Relaxed structures: amorphous La66Al34 oxide

A learned potential made each cell by melting and quenching, and DFT then relaxed it at 0 K.

A cell of the glass, with its volume free (Al14La26O60), relaxed in r2SCAN+rVV10:
100
Lattice="11.5297 0 0 0 11.5297 0 0 0 11.5297" pbc="T T T"
O 9.602 7.362 0.218
O 6.518 7.887 0.197
O 1.52 2.093 0.42
O 4.499 3.062 0.536
O 0.285 6.031 0.498
Al 2.016 5.875 0.66
O 2.487 7.579 0.713
La 8.93 9.627 1.19
O 7.139 10.961 1.151
O 7.153 2.822 1.282
La 3.071 9.662 1.329
O 0.672 9.954 1.291
La 9.446 2.453 1.397
O 10.121 0.152 1.551
O 6.185 5.739 1.745
O 1.989 4.533 1.901
Al 6.379 7.506 1.895
Al 1.653 2.763 2.002
Al 4.617 2.62 2.195
O 4.823 0.802 2.288
Al 6.979 4.266 2.308
La 10.09 6.559 2.588
O 5.009 8.475 2.571
O 7.795 8.093 2.754
O 0.246 2.212 2.887
O 8.591 4.558 2.931
O 3.043 2.365 3.061
O 5.648 3.504 3.315
O 10.412 8.782 3.314
La 11.45 10.874 3.319
O 1.137 6.745 3.382
La 6.279 10.57 3.386
O 2.366 11.007 3.366
Al 1.887 5.201 3.536
Al 3.557 0.721 3.579
O 3.49 5.223 4.234
O 8.394 10.842 4.232
Al 0.076 2.685 4.585
O 0.896 4.254 4.637
Al 4.978 4.352 4.703
La 4.463 7.442 4.737
O 9.875 2.537 4.833
O 9.809 6.5 4.815
O 4.409 0.275 5.027
O 6.196 5.572 5.074
O 6.133 9.054 5.194
La 0.505 7.722 5.326
La 8.585 8.509 5.286
La 8.73 4.526 5.409
O 0.29 10.06 5.633
O 0.922 1.739 5.817
O 2.77 8.56 5.918
La 8.738 0.764 5.973
O 4.522 3.436 6.107
La 2.53 10.878 6.185
La 2.348 4.272 6.618
O 3.955 6.211 6.855
O 7.447 3.417 7.154
O 1.087 6.163 7.198
O 8.85 10.149 7.162
O 6.863 0.335 7.301
O 10.039 4.701 7.342
O 7.293 7.564 7.288
O 10.279 7.696 7.257
La 6.102 9.699 7.408
La 6.05 5.524 7.526
Al 0.484 1.599 7.559
O 10.278 1.18 7.805
La 5.536 2.103 7.832
Al 10.956 6.125 7.802
La 11.096 9.965 7.907
O 1.289 0.121 8.085
O 3.825 10.093 8.188
O 1.332 2.957 8.32
La 2.963 7.652 8.314
O 0.963 8.468 8.943
O 4.762 4.069 9.075
La 8.947 3.593 9.214
La 8.509 7.631 9.231
La 8.543 0.085 9.349
O 7.455 5.537 9.548
O 10.547 6.162 9.51
O 5.1 7.605 9.462
O 7.11 9.646 9.637
O 4.111 1.05 9.681
O 7.118 1.88 9.693
Al 3.512 10.905 9.74
La 2.828 3.074 10.221
O 10.184 10.011 10.302
Al 5.771 8.88 10.528
O 9.795 1.611 10.668
O 2.118 10.493 10.718
O 2.961 5.333 10.828
La 5.415 5.498 10.925
O 4.687 10.191 10.968
La 0.418 8.368 11.109
La 0.184 0.293 11.239
Al 10.318 5.807 11.179
La 5.905 1.068 11.506
O 9.589 4.304 11.494

A cell of the glass, with its volume free (Al13La27O60), relaxed in r2SCAN+rVV10:
100
Lattice="11.5779 0 0 0 11.5779 0 0 0 11.5779" pbc="T T T"
O 3.492 11.531 0.119
La 0.209 7.638 0.165
O 9.454 8.546 0.22
La 5.715 10.936 0.215
O 0.644 9.85 0.77
Al 1.637 2.461 0.929
O 3.327 8.131 1.01
O 6.365 8.322 1.142
O 5.828 1.621 1.204
O 8.195 10.835 1.237
O 3.274 3.046 1.328
O 1.041 1.051 1.725
O 0.703 3.699 1.779
La 10.652 11.411 1.862
La 2.547 5.411 2.02
O 0.526 6.492 2.049
Al 4.843 8.011 1.959
La 10.084 4.776 2.077
Al 4.432 2.073 2.2
La 2.509 10.677 2.199
La 8.398 8.655 2.534
La 7.567 1.843 2.88
O 4.654 6.546 2.907
O 4.598 9.47 2.943
O 9.513 6.787 3.13
O 3.795 0.788 3.164
O 9.863 1.496 3.248
O 8.115 4.095 3.294
O 5.304 3.049 3.398
La 0.576 2.29 3.84
O 10.161 9.95 3.834
O 6.592 0.032 4.066
O 0.89 11.53 4.05
O 1.318 8.769 4.175
Al 5.668 10.146 4.211
O 10.993 4.448 4.288
La 6.055 5.063 4.284
O 6.901 8.879 4.316
La 11.53 6.82 4.424
O 2.222 5.838 4.515
Al 0.214 10.054 4.61
La 3.527 7.886 4.947
La 4.783 1.518 5.284
O 7.692 2.041 5.341
O 2.381 2.393 5.403
La 9.021 0.149 5.518
O 4.492 10.243 5.535
La 9.195 3.701 5.591
O 10.609 1.771 6.016
O 5.322 6.743 5.979
O 7.658 5.327 6.129
O 4.935 3.867 6.173
La 7.488 7.799 6.28
O 11.505 10.322 6.328
La 2.674 4.432 6.456
O 10.271 7.613 6.454
La 1.089 0.942 6.918
O 2.696 8.195 7.117
O 8.958 9.826 7.214
Al 10.591 9.187 7.259
O 4.897 0.978 7.633
O 6.386 9.334 7.745
La 6.075 4.991 7.858
La 4.175 9.953 7.866
O 7.782 0.423 8.013
O 0.826 5.989 8.101
O 1.962 2.923 8.156
Al 7.697 10.271 8.344
Al 6.377 1.404 8.443
Al 2.184 7.113 8.38
O 3.456 5.815 8.468
La 10.121 6.56 8.526
O 7.826 6.892 8.473
O 2.385 11.367 8.598
O 7.087 2.992 8.716
O 11.294 0.824 8.752
O 11.057 8.818 8.921
O 9.88 4.072 9.019
La 9.408 1.594 9.475
La 0.708 4.044 9.701
La 3.443 1.552 9.774
O 2.188 8.046 9.924
O 4.538 3.806 9.96
O 5.947 1.025 10.129
O 7.734 10.012 10.079
La 0.688 10.686 10.059
Al 3.678 5.31 10.154
O 4.841 9.237 10.235
La 6.878 7.613 10.494
Al 9.132 4.556 10.587
O 7.549 5.293 10.74
O 1.421 2.188 10.818
O 4.702 6.59 10.769
Al 3.685 8.086 10.872
O 10.119 11.388 10.976
La 6.412 3.23 11.145
O 2.192 5.312 11.098
O 10.434 5.643 11.1
Al 8.93 10.156 11.331
O 8.925 3.046 11.485

A cell of the glass, with its volume free (Al14La26O60), relaxed in r2SCAN+rVV10:
100
Lattice="11.5243 0 0 0 11.5243 0 0 0 11.5243" pbc="T T T"
Al 2.209 0.222 0.024
O 9.088 9.4 0.204
La 9.292 4.162 0.288
Al 5.823 5.122 0.303
O 4.547 3.898 0.383
O 0.149 4.15 0.507
La 10.329 11.342 0.534
O 3.813 0.568 0.672
O 7.775 0.546 0.991
O 4.385 9.253 1.013
O 5.281 6.577 1.149
O 1.178 10.844 1.144
Al 0.817 2.669 1.174
O 7.085 4.253 1.187
La 5.848 2.081 1.377
O 7.015 8.921 1.843
Al 4.198 10.841 1.804
La 9.096 7.581 1.866
Al 5.464 8.133 1.929
O 11.065 1.783 2.121
La 1.565 8.693 2.277
O 2.051 2.877 2.397
O 9.455 5.083 2.501
O 11.231 7.473 2.499
O 2.273 6.457 2.552
O 5.607 11.425 2.638
La 3.69 4.693 2.69
O 9.979 9.99 2.78
La 7.861 10.921 3.029
La 0.213 5.28 3.083
O 3.148 10.621 3.142
O 5.45 3.021 3.434
O 5.027 8.261 3.609
Al 10.323 1.983 3.729
La 1.716 0.824 3.79
O 8.561 2.049 3.759
La 7.629 4.395 3.929
O 7.681 6.905 4.202
O 1.02 9.851 4.287
Al 10.834 10.2 4.281
O 10.648 0.431 4.649
O 11.207 3.22 4.583
Al 6.012 7.234 4.645
O 5.21 5.672 4.705
La 4.776 10.414 4.853
O 2.927 4.232 5.007
O 7.141 10.773 5.229
O 0.008 6.265 5.257
O 3.295 0.748 5.469
O 10.42 9.269 5.69
La 4.708 2.669 5.814
Al 3.865 5.423 5.875
La 8.062 1.3 5.989
O 6.986 3.224 6.017
O 9.159 4.878 6.24
La 9.111 7.269 6.224
La 1.028 8.102 6.225
O 5.88 8.117 6.163
O 3.151 6.935 6.363
La 11.417 4.466 6.593
O 3.8 9.624 6.899
Al 4.354 7.983 7.044
O 6.004 0.752 7.138
O 4.542 4.586 7.269
La 10.499 10.911 7.533
O 0.695 1.005 7.665
O 8.784 9.164 7.687
La 2.782 0.042 7.829
La 6.672 9.936 7.805
O 9.282 1.649 8
O 11.118 6.956 7.976
O 1.043 9.683 7.953
La 7.92 4.255 8.092
O 7.684 6.547 8.095
O 4.035 1.958 8.597
O 1.363 4.176 8.693
O 4.83 7.562 8.659
Al 5.586 1.165 8.829
O 9.994 4.259 9.231
Al 6.398 6.913 9.207
La 11.479 2.39 9.356
La 3.694 4.164 9.422
O 8.144 11.103 9.442
O 6.883 2.159 9.548
O 5.341 11.069 9.479
Al 8.441 1.286 9.562
Al 0.946 9.724 9.722
La 9.383 8.274 9.777
O 10.916 10.479 9.876
O 6.953 8.368 10.001
O 6.111 5.442 10.117
La 0.395 5.916 10.05
O 2.341 10.722 10.119
O 2.76 6.012 10.436
La 3.513 8.001 10.613
O 1.159 8.239 10.603
O 9.617 1.801 10.771
O 1.249 1.677 11.288
O 9.663 6.44 11.283
La 6.805 10.308 11.292

A cell of the glass, with its volume free (Al13La27O60), relaxed in r2SCAN+rVV10:
100
Lattice="11.5097 0 0 0 11.5097 0 0 0 11.5097" pbc="T T T"
O 2.953 1.344 0.028
La 0.567 10.016 0.022
O 0.59 2.528 0.301
O 5.372 11.135 0.396
La 9.826 1.819 0.457
O 9.518 4.268 0.48
La 5.838 7.843 0.547
O 9.772 9.185 0.54
Al 10.341 7.53 0.573
O 0.614 7.377 0.705
La 0.252 4.853 1.082
O 3.658 6.704 1.07
O 2.621 9.862 1.083
Al 1.989 2.132 1.323
O 7.457 1.441 1.361
O 4.838 2.538 1.495
O 6.532 5.948 1.629
O 10.564 11.471 1.753
O 2.232 3.755 1.989
O 9.836 6.811 2.112
La 8.392 10.441 2.089
Al 6.24 2.117 2.428
O 6.191 9.332 2.427
La 4.048 11.107 2.449
La 4.519 4.965 2.456
O 2.03 1.125 2.748
O 10.241 2.936 2.678
La 8.382 4.928 2.701
La 2.203 7.859 2.685
O 6.535 3.581 3.262
O 0.038 8.852 3.253
Al 10.136 7.854 3.533
La 0.413 11.137 3.534
O 5.892 0.851 3.573
O 1.141 5.825 3.646
O 4.174 7.015 3.928
O 8.832 9.006 3.874
O 2.585 9.915 4
O 8.732 0.615 4.073
Al 9.652 2.193 4.134
La 1.668 3.379 4.337
La 6.232 8.125 4.41
O 7.43 6.129 4.473
O 3.839 4.194 4.716
Al 7.093 0.502 4.796
O 8.853 3.524 5.009
O 10.284 6.875 5.005
O 11.103 1.822 5.117
Al 0.396 6.214 5.205
O 6.727 10.443 5.463
La 6.242 3.647 5.611
La 3.555 6.131 6.041
O 0.321 10.867 6.029
O 2.122 1.764 6.115
O 0.494 4.681 6.085
O 1.403 7.386 6.135
O 7.113 1.535 6.16
La 2.335 9.609 6.23
La 9.264 9.845 6.195
O 4.059 11.394 6.281
Al 0.555 1.054 6.395
La 8.319 6.298 6.53
O 4.611 8.761 6.46
Al 5.416 10.372 6.666
O 5.77 5.788 6.771
O 7.492 8.321 6.818
La 10.008 3.445 7.023
Al 3.547 1.354 7.101
O 4.741 2.62 7.308
O 10.054 8.483 7.801
O 11.502 1.685 7.916
O 7.534 3.807 7.866
O 9.17 11.45 7.973
O 9.922 5.422 8.099
La 7.18 1.366 8.41
O 5.774 10.68 8.362
O 3.586 6.179 8.456
La 0.048 6.993 8.53
La 5.742 7.842 8.506
O 2.898 0.914 8.691
La 5.18 4.425 8.829
Al 10.278 0.915 8.941
O 9.427 2.401 9.416
La 1.604 2.779 9.71
O 1.267 8.743 9.68
La 8.959 9.522 9.777
O 6.492 5.953 9.874
La 8.62 5.007 10.038
La 3.941 10.78 10.1
O 4.284 8.51 10.213
O 11.003 0.121 10.28
O 0.928 5.012 10.253
O 7.102 8.62 10.309
O 5.785 1.878 10.418
O 3.656 3.768 10.521
La 2.623 6.846 10.537
O 9.905 6.985 10.479
O 8.068 0.093 10.689
Al 4.363 2.413 11.343
Al 6.658 0.704 11.461

A cell of the glass, with its volume free (Al14La26O60), relaxed in r2SCAN+rVV10:
100
Lattice="11.4457 0 0 0 11.4457 0 0 0 11.4457" pbc="T T T"
O 10.7 3.391 0.033
O 9.729 7.4 0.024
O 2.683 8.732 0.044
O 8.059 5.147 0.346
La 8.359 2.778 0.598
O 5.098 6.563 0.626
O 6.134 0.35 0.671
O 1.629 1.366 0.746
La 1.481 3.943 0.653
La 0.684 7.854 1.102
O 10.426 9.704 1.285
O 9.983 1.126 1.364
O 2.615 5.984 1.489
La 4.981 4.478 1.605
O 7.281 8.138 1.624
O 4.02 2.193 1.892
La 4.242 8.51 1.865
Al 2.691 1.017 2.085
La 8.819 6.315 2.229
Al 9.909 11.058 2.236
O 6.678 2.805 2.335
O 3.627 10.973 2.342
La 5.796 0.642 2.901
O 9.172 3.899 2.897
O 11.086 6.789 2.865
Al 7.554 9.241 2.925
O 8.283 10.845 2.92
O 1.358 3.899 2.996
O 2.119 8.41 2.996
La 11.126 2.435 3.402
O 5.918 9.689 3.501
Al 7.579 3.657 3.566
O 6.83 5.267 3.627
O 11.027 11.302 3.561
O 1.956 1.247 3.654
O 4.163 4.682 3.832
La 2.04 5.996 3.792
O 8.426 8.249 4.095
O 4.717 7.309 4.284
La 1.96 10.394 4.431
Al 5.411 5.685 4.603
La 3.284 2.683 4.922
Al 5.216 8.915 4.894
O 7.656 2.758 5.028
La 10.744 7.497 5.144
O 5.28 1.377 5.548
O 11.022 5.298 5.527
La 9.815 11.165 5.511
O 10.487 2.058 5.606
O 3.914 9.694 5.734
Al 7.908 8.17 5.788
O 0.347 9.508 5.826
O 1.984 6.983 6.109
Al 6.924 1.658 6.165
O 8.556 6.596 6.236
O 6.278 8.502 6.198
O 1.854 3.548 6.306
O 5.408 5.374 6.317
O 2.409 0.629 6.395
O 7.692 0.132 6.478
La 9.227 4.135 6.459
O 9.183 9.101 6.562
La 4.124 7.315 7.128
La 4.284 0.07 7.403
La 0.609 1.87 7.386
La 0.987 5.385 7.47
O 7.205 2.522 7.702
O 10.82 11.325 7.784
Al 8.898 6.987 7.947
O 10.701 3.872 8.123
O 10.686 7.102 8.07
La 0.526 9.221 8.118
La 5.887 4.482 8.447
O 4.233 2.405 8.545
O 3.168 5.098 8.457
La 8.601 10.428 8.527
O 8.273 5.454 8.649
O 8.051 8.203 8.832
O 2.96 8.58 8.805
Al 3.002 3.495 9.165
O 5.322 6.612 9.162
Al 7.301 1.736 9.291
O 6.416 0.157 9.369
O 1.505 2.681 9.529
O 3.324 11.215 9.664
O 8.892 1.373 9.933
O 10.659 9.833 10.008
La 10.132 5.263 10.181
Al 3.529 9.57 10.184
O 6.479 2.837 10.394
La 3.296 6.469 10.506
O 0.909 5.925 10.701
La 11.196 1.067 10.768
O 3.645 3.921 10.85
La 6.987 7.298 10.755
O 5.212 9.389 10.806
La 4.389 1.511 10.866
O 8.034 9.831 10.942
Al 6.488 10.613 10.901
Al 9.625 9.154 11.266

A cell of the glass, with its volume free (Al14La26O60), relaxed in r2SCAN+rVV10:
100
Lattice="11.5207 0 0 0 11.5207 0 0 0 11.5207" pbc="T T T"
O 9.739 5.911 0.05
O 8.616 0.33 0.369
La 0.518 6.13 0.607
O 10.594 2.418 0.744
La 5.061 4.793 1.024
O 6.828 9.566 1.04
La 1.006 9.875 0.977
O 2.376 4.33 1.104
La 6.531 1.439 1.221
O 4.293 0.877 1.347
La 8.705 8.069 1.329
La 8.754 4.223 1.405
Al 9.687 1.09 1.487
O 7.46 6.166 1.674
O 4.628 6.944 1.686
O 10.968 8.208 1.659
O 3.198 9.829 1.762
La 1.115 2.543 1.965
O 10.938 0.084 2.187
O 8.582 1.843 2.634
Al 3.689 11.31 2.562
O 6.282 3.63 2.668
O 11.316 4.657 2.721
O 1.597 7.231 2.754
O 2.384 0.771 3.206
Al 0.111 8.04 3.279
La 3.864 8.269 3.5
La 6.992 10.191 3.496
Al 10.62 10.8 3.722
La 6.478 5.915 3.807
O 0.459 9.661 3.809
O 9.229 9.714 3.812
O 8.723 4.786 3.941
O 4.651 10.686 3.907
O 6.342 8.146 4.024
Al 10.379 5.215 4.138
La 1.809 5.562 4.314
O 10.632 6.99 4.256
O 2.023 3.132 4.376
O 4.1 5.727 4.372
Al 3.01 1.668 4.585
La 7.401 2.634 4.581
O 10.87 0.327 5.111
O 7.111 0.389 5.073
O 4.64 2.078 5.145
O 2.382 8.357 5.357
O 11.315 4.774 5.582
O 6.426 4.457 5.778
O 2.545 0.702 6.002
La 0.04 2.447 6.025
La 9.204 7.932 6.074
La 1.11 10.265 6.071
La 4.02 4.176 6.221
O 9.093 2.429 6.383
La 5.188 11.481 6.425
O 7.402 9.504 6.664
O 2.542 6.055 6.808
O 10.539 9.536 6.792
La 8.837 11.492 6.792
Al 3.019 7.775 6.896
O 4.633 8.5 7.034
O 7.189 6.905 7.192
O 2.085 3.211 7.289
Al 6.799 5.226 7.263
Al 2.371 1.509 7.626
Al 6.303 8.424 7.565
O 6.75 0.55 7.914
O 0.791 0.786 7.925
Al 9.161 3.196 7.98
La 0.568 5.399 8.048
O 5.3 4.899 8.125
O 1.868 8.587 8.062
O 10.872 3.423 8.193
O 8.039 4.513 8.234
O 10.137 7.016 8.173
O 3.884 1.161 8.41
O 9.644 11.046 8.986
O 8.696 2.096 9.24
La 10.974 9.203 9.209
La 6.376 2.498 9.305
O 6.569 8.605 9.307
Al 4.618 5.577 9.587
O 3.544 6.925 9.633
La 8.324 6.612 9.709
Al 2.494 8.304 9.704
La 10.984 1.411 9.932
La 7.67 10.665 10.127
O 1.159 4.874 10.201
O 4.011 4.085 10.361
O 3.426 9.604 10.402
La 3.485 0.379 10.627
O 5.849 0.703 10.635
O 5.943 6.083 10.63
O 9.118 8.635 10.621
O 0.565 10.967 10.655
O 1.092 8.042 10.76
Al 2.354 3.808 10.893
O 1.841 2.133 11.047
La 5.169 8.309 11.413
O 6.9 3.303 11.499
